Relaxed point defects in Sr2GeO4 (Pna21)

Each is one defect in a periodic cell, named by the atoms that it adds and removes. Nearby atoms may have rearranged, and its site needn't be the most stable one. Unless it was free, the lattice is the bulk crystal's, which may come from another functional.

One interstitial Cu atom (CuGe16O64Sr32, charge +3), loosely relaxed in HSE06:
113
Lattice="0 5.8769 -9.9359 0 -5.8769 -9.9359 -14.3062 0 0" pbc="T T T"
O -11.375 0.744 -18.439
O -6.656 0.09 -17.731
O -0.125 -0.201 -17.258
Sr -8.933 0.966 -17.168
Sr -12.593 1.133 -16.354
O -3.607 0.022 -16.293
Sr -5.42 1.7 -16.236
O -9.847 -0.421 -15.477
Ge -3.742 -1.229 -15.051
Ge -10.899 -1.77 -14.983
Sr -0.587 -1.264 -14.921
O -0.464 1.385 -14.912
O -7.717 1.587 -14.869
O -5.327 -1.891 -14.681
Sr -7.743 -1.769 -14.724
O -12.437 -0.946 -14.736
O -12.175 2.299 -14.065
O -5.139 0.957 -13.757
O -2.804 -0.759 -13.6
O -10.066 -2.239 -13.467
Sr -9.946 1.11 -13.539
Ge -13.851 1.8 -13.47
Sr -2.873 1.752 -13.534
Ge -6.805 1.288 -13.376
O -0.416 -2.664 -12.753
O -0.286 3.203 -12.698
O -7.564 -0.135 -12.616
O -7.157 -3.154 -12.486
O -7.119 2.713 -12.371
O -13.9 0.472 -12.343
Sr -12.466 -1.59 -12.24
Sr -5.27 -1.364 -12.205
Sr -5.212 4.503 -12.165
Sr -12.492 4.516 -12.032
O -3.467 2.883 -11.357
O -3.502 -2.967 -11.347
Sr -8.888 -1.834 -11.285
Sr -1.713 -1.163 -11.313
O -10.653 -0.024 -11.255
Sr -1.74 4.751 -11.273
Sr -8.89 4.132 -11.17
O -11.192 2.829 -10.816
O -4.296 0.224 -10.627
O -11.496 -3.135 -10.536
Sr -6.582 -4.458 -10.089
Ge -3.409 -4.181 -10.064
Ge -10.485 1.348 -10.149
Ge -3.358 1.658 -10.093
Ge -10.555 -4.538 -9.973
Sr -13.753 1.498 -10.046
Sr -6.458 1.596 -10.031
Sr -13.738 -4.546 -9.867
O -6.657 -1.866 -9.883
O -13.787 -1.069 -9.945
O -13.633 4.612 -9.851
O -1.775 0.974 -9.762
O -6.472 4.057 -9.829
O -1.836 -4.872 -9.678
O -8.836 1.764 -9.713
O -8.948 -3.912 -9.63
O -1.948 -2.044 -8.866
O -1.922 3.865 -8.895
Sr -11.69 -1.41 -8.81
O -11.492 1.071 -8.703
O -9.056 4.755 -8.736
O -4.348 -3.692 -8.618
O -4.233 2.127 -8.611
Sr -4.133 -1.167 -8.541
Sr -11.398 4.048 -8.51
Sr -4.164 4.679 -8.533
Ge -0.34 -1.54 -8.443
Ge -7.362 -1.319 -8.403
O -9.133 -0.894 -8.449
Ge -0.31 4.302 -8.399
Ge -7.369 4.426 -8.351
O -13.735 -2.959 -7.829
O -6.544 0.096 -7.827
O -13.877 2.869 -7.657
O -0.136 -0.259 -7.271
Sr -1.845 -4.214 -7.234
Sr -8.984 1.432 -7.221
Sr -1.84 1.645 -7.243
O -7.731 -2.562 -7.143
O -7.228 3.168 -7.133
Cu -9.501 -1.93 -6.993
O -10.783 -0.85 -6.39
O -3.573 -0.019 -6.352
Sr -12.68 1.197 -6.305
Sr -5.337 1.751 -6.331
O -10.777 2.856 -6.287
O -10.352 -3.18 -5.969
O -2.84 -2.685 -5.652
O -2.869 3.21 -5.701
Ge -3.775 -1.264 -5.118
Sr -0.693 -1.233 -4.956
Ge -11.275 -1.97 -4.879
O -8.005 1.198 -4.879
O -0.673 1.277 -4.881
O -5.368 -1.944 -4.834
Sr -7.695 -1.722 -4.577
O -12.613 -0.881 -4.593
O -5.254 0.948 -3.948
O -12.391 2.042 -3.885
O -10.045 -1.694 -3.635
O -2.92 -0.81 -3.609
Sr -2.964 1.746 -3.608
Sr -10.227 1.094 -3.51
Ge -6.905 1.234 -3.459
Ge -14.047 1.687 -3.429
O -7.422 -0.113 -2.422
O -14.252 0.43 -2.221
O -10.643 0.114 -1.295
O -4.295 0.243 -0.69

One interstitial Cu atom (CuGe16O64Sr32, charge +2, atomic moments summing to 1 μB), relaxed in HSE06:
113
Lattice="0 5.8769 -9.9359 0 -5.8769 -9.9359 -14.3062 0 0" pbc="T T T"
O -11.442 0.74 -18.559
O -6.769 0.162 -17.651
O -0.109 -0.335 -17.216
Sr -9.009 1.326 -17.189
Sr -1.86 1.588 -17.104
O -3.651 -0.019 -16.271
Sr -12.53 0.893 -16.237
Sr -5.465 1.743 -16.237
O -10.166 -0.154 -15.607
Ge -10.928 -1.675 -15.055
Ge -3.815 -1.269 -15.036
Sr -7.752 -1.596 -14.919
Sr -0.687 -1.356 -14.884
O -0.611 1.216 -14.899
O -7.808 1.657 -14.84
O -5.398 -1.927 -14.667
O -12.588 -1.187 -14.745
O -12.326 1.901 -13.872
O -5.204 0.924 -13.82
O -10.027 -2.047 -13.562
O -2.886 -0.865 -13.559
O -10.013 3.651 -13.601
Sr -2.948 1.683 -13.49
Sr -10.052 1.133 -13.421
Ge -6.848 1.324 -13.377
Ge -13.994 1.581 -13.432
O -7.586 -0.136 -12.669
O -0.373 3.045 -12.665
O -0.374 -2.822 -12.617
O -14.223 0.247 -12.309
O -7.035 2.669 -12.264
O -7.042 -3.234 -12.21
Sr -12.474 -1.613 -12.235
Sr -5.305 -1.35 -12.169
Sr -12.444 4.257 -12.195
Sr -5.29 4.548 -12.163
O -3.522 -2.985 -11.296
Sr -8.789 -1.744 -11.264
Sr -1.755 -1.17 -11.287
O -3.489 2.877 -11.315
Sr -8.835 4.116 -11.263
O -10.692 -0.055 -11.208
Sr -1.777 4.695 -11.195
O -11.499 -3.258 -10.698
O -11.371 2.688 -10.715
O -4.206 0.2 -10.639
Ge -10.547 -4.649 -10.092
Ge -10.495 1.278 -10.055
Sr -13.69 1.433 -10.08
Ge -3.334 1.646 -10.057
Sr -13.672 -4.654 -9.975
Ge -3.363 -4.209 -10.031
Sr -6.528 -4.26 -9.913
O -13.679 -1.112 -9.859
Sr -6.499 1.636 -9.925
O -6.517 4.193 -9.878
O -13.686 4.555 -9.898
O -6.509 -1.716 -9.843
O -1.747 -4.824 -9.694
O -8.985 -3.925 -9.73
O -1.735 1.001 -9.677
O -8.904 1.938 -9.728
Sr -11.287 -1.623 -8.856
O -1.975 -1.978 -8.835
O -9.062 -0.884 -8.84
O -1.976 3.875 -8.825
O -9.108 4.929 -8.841
O -4.264 -3.739 -8.556
O -11.422 0.898 -8.576
O -4.257 2.083 -8.59
Sr -11.342 4.087 -8.594
Ge -0.334 -1.613 -8.487
Sr -4.257 -1.185 -8.529
Sr -4.246 4.635 -8.497
Ge -7.435 -1.321 -8.377
Ge -0.312 4.22 -8.411
Ge -7.454 4.549 -8.412
O -13.787 -3.092 -7.82
O -13.907 2.721 -7.763
O -6.669 0.136 -7.706
O -7.224 3.228 -7.28
O -7.332 -2.648 -7.232
Sr -8.939 1.351 -7.207
Sr -1.878 1.605 -7.198
O -14.29 -0.625 -7.033
O -11.145 -2.731 -6.474
Cu -13.011 -2.012 -6.461
O -10.722 2.98 -6.37
O -3.613 -0.04 -6.327
Sr -12.572 1.296 -6.31
Sr -5.416 1.759 -6.283
O -2.938 3.164 -5.686
O -2.794 -2.67 -5.551
O -9.952 -0.205 -5.575
Ge -10.836 -1.629 -5.086
Ge -3.79 -1.267 -5.073
Sr -7.703 -1.636 -4.899
O -12.543 -1.092 -4.868
O -0.63 1.352 -4.93
O -7.776 1.748 -4.893
O -5.361 -1.964 -4.753
Sr -0.81 -1.169 -4.616
O -5.202 0.943 -3.874
O -12.311 1.859 -3.859
O -2.965 -0.765 -3.55
Sr -10 1.291 -3.508
Sr -2.972 1.777 -3.539
Ge -6.843 1.342 -3.435
Ge -13.991 1.609 -3.441
O -7.589 -0.135 -2.765
O -14.269 0.192 -2.421
O -10.657 -0.016 -1.408
O -4.243 0.207 -0.628

One interstitial Cu atom (CuGe16O64Sr32, charge +1), relaxed in HSE06:
113
Lattice="0 5.8769 -9.9359 0 -5.8769 -9.9359 -14.3062 0 0" pbc="T T T"
O -11.448 0.762 -18.551
O -6.725 0.139 -17.655
O -0.088 -0.298 -17.222
Sr -8.986 1.325 -17.165
Sr -1.835 1.609 -17.108
O -3.635 -0.01 -16.263
Sr -12.477 0.899 -16.218
Sr -5.442 1.746 -16.23
O -10.132 -0.218 -15.595
Ge -10.933 -1.72 -15.038
Ge -3.817 -1.264 -15.034
Sr -7.774 -1.615 -14.912
Sr -0.671 -1.383 -14.914
O -0.638 1.153 -14.858
O -7.779 1.652 -14.843
O -5.409 -1.906 -14.676
O -12.577 -1.189 -14.719
O -12.322 1.864 -13.854
O -5.18 0.939 -13.807
O -10.022 -2.11 -13.556
O -2.885 -0.884 -13.553
O -10.025 3.701 -13.555
Sr -10.035 1.168 -13.463
Sr -2.908 1.686 -13.508
Ge -6.832 1.314 -13.372
Ge -14 1.586 -13.422
O -7.574 -0.152 -12.682
O -0.393 3.082 -12.738
O -0.334 -2.797 -12.585
O -7.045 2.654 -12.258
O -7.046 -3.245 -12.216
Sr -12.455 -1.568 -12.185
Sr -5.309 -1.354 -12.17
O -14.209 0.294 -12.245
Sr -12.449 4.258 -12.209
Sr -5.298 4.542 -12.167
O -3.518 -2.98 -11.301
Sr -8.824 -1.761 -11.262
Sr -1.728 -1.171 -11.277
O -10.657 -0.01 -11.274
O -3.497 2.891 -11.343
Sr -8.847 4.119 -11.261
Sr -1.751 4.69 -11.223
O -11.464 -3.214 -10.652
O -11.414 2.689 -10.668
O -4.261 0.219 -10.631
Ge -10.539 -4.637 -10.079
Ge -10.509 1.27 -10.064
Ge -3.364 1.661 -10.083
Sr -13.688 -4.579 -9.961
Ge -3.363 -4.207 -10.038
Sr -13.681 1.366 -9.986
Sr -6.523 -4.255 -9.904
O -6.51 -1.712 -9.865
Sr -6.518 1.631 -9.918
O -6.524 4.184 -9.884
O -13.69 4.622 -9.917
O -13.665 -1.17 -9.846
O -1.759 -4.846 -9.703
O -8.959 -3.95 -9.723
O -1.763 1.021 -9.729
O -8.921 1.937 -9.724
O -1.975 -1.982 -8.868
O -9.07 -0.916 -8.843
O -1.959 3.897 -8.826
O -9.107 4.924 -8.832
Sr -11.304 -1.696 -8.673
O -4.262 -3.742 -8.561
O -11.417 0.84 -8.585
O -4.266 2.12 -8.608
Sr -11.359 4.101 -8.58
Sr -4.242 -1.196 -8.534
Sr -4.235 4.66 -8.503
Ge -0.354 -1.536 -8.436
Ge -7.431 -1.329 -8.393
Ge -0.294 4.265 -8.428
Ge -7.452 4.542 -8.411
O -13.887 -3.066 -7.774
O -13.861 2.786 -7.768
O -6.683 0.139 -7.72
O -7.265 -2.659 -7.26
O -7.239 3.216 -7.283
O -0.179 -0.301 -7.198
Sr -8.964 1.334 -7.212
Sr -1.87 1.625 -7.24
O -10.763 -2.903 -6.413
O -10.749 2.948 -6.371
Cu -13.156 -2.222 -6.297
O -3.631 -0.032 -6.339
Sr -12.592 1.225 -6.327
Sr -5.42 1.766 -6.294
O -2.96 3.164 -5.695
O -2.827 -2.666 -5.571
O -9.998 -0.221 -5.601
Ge -10.829 -1.7 -5.12
Ge -3.807 -1.255 -5.08
Sr -7.733 -1.655 -4.927
O -12.535 -1.18 -4.872
O -0.64 1.43 -4.916
O -7.777 1.727 -4.903
O -5.382 -1.941 -4.753
Sr -0.808 -1.089 -4.702
O -5.199 0.957 -3.881
O -12.302 1.836 -3.875
O -2.964 -0.751 -3.57
Sr -10.009 1.227 -3.533
Sr -2.972 1.789 -3.549
Ge -6.846 1.332 -3.441
Ge -13.979 1.637 -3.433
O -7.585 -0.151 -2.78
O -14.278 0.214 -2.434
O -10.662 -0.001 -1.395
O -4.263 0.222 -0.641

One interstitial Cu atom (CuGe16O64Sr32, atomic moments summing to 0.6 μB), loosely relaxed in HSE06:
113
Lattice="0 5.8769 -9.9359 0 -5.8769 -9.9359 -14.3062 0 0" pbc="T T T"
O -6.77 0.147 -17.641
Sr -9.016 1.367 -17.158
O -0.109 -0.322 -17.13
Sr -1.809 1.507 -17.11
O -3.646 -0.077 -16.312
Sr -12.577 1.181 -16.229
Sr -5.452 1.744 -16.236
O -10.056 -0.188 -15.571
Ge -3.792 -1.318 -15.066
Ge -10.929 -1.648 -15.036
Sr -7.796 -1.65 -14.907
O -7.805 1.716 -14.851
Sr -0.637 -1.291 -14.85
O -0.674 1.272 -14.79
O -5.4 -1.942 -14.734
O -12.544 -1.052 -14.691
O -5.227 0.938 -13.812
O -12.371 1.981 -13.797
O -10.026 -2.134 -13.572
O -2.913 -0.854 -13.579
Sr -10.088 1.232 -13.497
Sr -2.963 1.672 -13.461
Ge -6.881 1.331 -13.384
Ge -14.011 1.59 -13.328
O -0.506 -2.844 -12.776
O -7.617 -0.156 -12.73
O -0.421 3.05 -12.598
O -7.058 -3.219 -12.305
Sr -5.345 -1.339 -12.252
Sr -12.477 -1.643 -12.197
O -14.206 0.223 -12.247
O -7.075 2.645 -12.236
Sr -12.46 4.296 -12.138
Sr -5.347 4.522 -12.135
O -3.579 -2.98 -11.317
Sr -8.921 -1.769 -11.266
Sr -1.724 -1.228 -11.259
O -10.724 0.046 -11.331
O -3.535 2.908 -11.301
Sr -8.895 4.126 -11.26
Sr -1.741 4.699 -11.201
O -4.291 0.242 -10.677
O -11.348 2.764 -10.653
O -11.363 -3.126 -10.61
Ge -10.517 -4.596 -10.061
Ge -10.486 1.3 -10.106
Ge -3.367 1.651 -10.07
Sr -13.686 -4.44 -9.975
Sr -6.539 -4.301 -9.982
Ge -3.375 -4.2 -10.048
O -13.828 -1.542 -10
O -6.619 -1.737 -9.923
Sr -13.644 1.152 -9.854
Sr -6.513 1.668 -9.942
O -6.532 4.235 -9.883
O -13.688 4.738 -9.865
O -8.863 1.882 -9.799
O -1.771 -4.829 -9.7
O -8.891 -4.016 -9.74
O -1.766 1.02 -9.738
O -2.064 -2.013 -8.915
O -9.186 -1.001 -8.829
O -1.952 3.914 -8.797
O -9.139 4.868 -8.825
Sr -4.474 -1.237 -8.714
O -11.415 -5.056 -8.589
O -4.346 -3.776 -8.609
O -11.326 0.911 -8.594
O -4.265 2.102 -8.591
Sr -11.504 -1.657 -8.499
Sr -11.418 4.147 -8.54
Sr -4.248 4.653 -8.54
Ge -0.304 -1.659 -8.358
Ge -7.528 -1.349 -8.432
Ge -0.284 4.294 -8.402
Ge -7.476 4.549 -8.404
O -13.845 -3.182 -7.779
O -6.741 0.136 -7.825
O -13.833 2.808 -7.782
O -13.814 -0.188 -7.708
O -7.255 -2.629 -7.264
Sr -9.004 1.342 -7.263
O -7.23 3.198 -7.311
Sr -1.764 1.638 -7.247
Cu -2.221 -1.401 -7.011
O -3.75 -0.177 -6.407
O -10.746 3.006 -6.358
O -10.814 -2.88 -6.349
Sr -12.512 1.223 -6.293
Sr -5.442 1.732 -6.335
O -10.049 -0.203 -5.657
O -2.894 3.107 -5.658
O -3.071 -2.79 -5.622
Ge -10.94 -1.647 -5.095
Ge -3.896 -1.294 -5.014
O -0.573 1.209 -5.017
O -7.76 1.652 -4.956
Sr -7.824 -1.623 -4.948
O -5.474 -1.93 -4.652
Sr -0.56 -1.318 -4.692
O -12.516 -0.991 -4.705
O -5.174 0.932 -3.911
O -12.345 1.972 -3.807
O -10.028 -2.109 -3.626
O -2.902 -0.825 -3.619
Sr -10.06 1.21 -3.56
Ge -6.834 1.315 -3.477
Ge -14.02 1.585 -3.501
Sr -2.913 1.729 -3.535
O -7.572 -0.135 -2.75
O -14.304 0.231 -2.414
O -10.683 0.055 -1.39
O -4.217 0.203 -0.692

One interstitial Cu atom (CuGe16O64Sr32, charge -1), loosely relaxed in HSE06:
113
Lattice="0 5.8769 -9.9359 0 -5.8769 -9.9359 -14.3062 0 0" pbc="T T T"
O -0.076 -0.405 -17.089
O -6.997 -0.054 -17.146
Sr -9.036 1.382 -17.13
Sr -1.756 1.478 -17.112
O -3.613 -0.108 -16.286
Sr -12.547 1.132 -16.189
Sr -5.492 1.689 -16.243
O -10.117 -0.115 -15.512
Ge -10.935 -1.61 -14.992
Sr -7.777 -1.545 -14.979
Ge -3.793 -1.341 -15.037
Sr -0.676 -1.295 -14.788
O -0.672 1.249 -14.765
O -7.839 1.842 -14.768
O -5.418 -1.936 -14.742
O -12.573 -1.085 -14.645
O -5.25 0.97 -13.794
O -12.381 1.972 -13.768
O -10.026 -2.107 -13.543
O -2.95 -0.813 -13.546
Sr -2.961 1.696 -13.486
Sr -10.091 1.304 -13.449
Ge -6.885 1.414 -13.334
Ge -14.022 1.586 -13.295
O -0.547 -2.867 -12.747
O -7.66 -0.08 -12.74
O -0.44 3.069 -12.628
O -7.099 -3.153 -12.407
Sr -5.37 -1.273 -12.256
Sr -12.523 -1.658 -12.16
O -14.226 0.23 -12.193
O -6.969 2.725 -12.165
Sr -12.477 4.33 -12.131
O -3.763 -2.951 -11.355
Sr -8.935 -1.719 -11.29
O -10.807 0.048 -11.294
O -3.514 2.888 -11.302
Sr -8.873 4.173 -11.276
Sr -1.749 4.723 -11.194
Sr -1.815 -1.269 -11.149
O -11.209 2.841 -10.763
O -11.358 -3.116 -10.59
O -4.35 0.268 -10.574
Sr -6.522 -4.365 -10.233
Ge -10.445 1.353 -10.152
Ge -10.509 -4.592 -10.054
Ge -3.314 -4.048 -9.962
O -6.699 -1.789 -9.963
Ge -3.362 1.662 -10.031
Sr -13.728 -4.428 -9.924
O -13.973 -1.598 -9.912
O -8.781 1.831 -9.928
Sr -6.45 1.79 -9.851
Sr -13.623 1.038 -9.783
O -6.462 4.602 -9.832
O -13.642 4.723 -9.846
O -8.87 -4.036 -9.732
O -1.783 0.967 -9.685
O -1.79 -4.979 -9.619
O -2.567 -2.517 -9.087
O -9.207 -0.97 -8.83
O -1.915 3.852 -8.792
O -9.132 4.801 -8.834
O -4.612 -4.161 -8.665
Sr -4.622 -1.373 -8.734
Sr -4.126 4.881 -8.654
O -11.379 -5.071 -8.575
O -11.239 1.133 -8.594
O -4.224 2.221 -8.569
Sr -11.401 4.101 -8.561
Sr -11.439 -1.695 -8.461
Ge -7.56 -1.37 -8.455
Ge -0.254 4.25 -8.401
Ge -7.47 4.562 -8.354
Ge -0.174 -1.635 -8.145
O -6.743 0.097 -7.844
O -13.83 2.73 -7.816
O -13.764 -3.253 -7.723
O -13.3 -0.378 -7.651
O -7.156 3.035 -7.543
O -7.287 -2.628 -7.263
Cu -2.2 -1.415 -7.29
Sr -8.998 1.349 -7.313
Sr -1.83 1.685 -7.215
O -3.714 -0.244 -6.553
Sr -5.406 1.739 -6.382
O -10.802 -2.871 -6.303
Sr -12.458 1.273 -6.252
O -10.7 3.064 -6.324
O -3.045 -2.825 -5.733
O -10.079 -0.162 -5.678
O -2.885 3.068 -5.55
Ge -10.948 -1.608 -5.082
Ge -3.865 -1.341 -5.145
O -0.523 1.196 -5.056
Sr -7.808 -1.555 -4.993
O -7.776 1.688 -5.038
Sr -0.565 -1.327 -4.762
O -5.452 -1.927 -4.733
O -12.516 -0.975 -4.637
O -5.202 0.937 -3.991
O -2.897 -0.873 -3.734
O -12.359 1.977 -3.739
O -10 -2.039 -3.629
Sr -10.057 1.245 -3.563
Ge -6.847 1.375 -3.565
Ge -14.047 1.579 -3.5
Sr -2.998 1.653 -3.368
O -7.551 -0.061 -2.768
O -0.045 0.227 -2.42
Sr -5.263 -1.288 -2.272
O -10.663 0.085 -1.406
O -3.989 0.297 -0.948
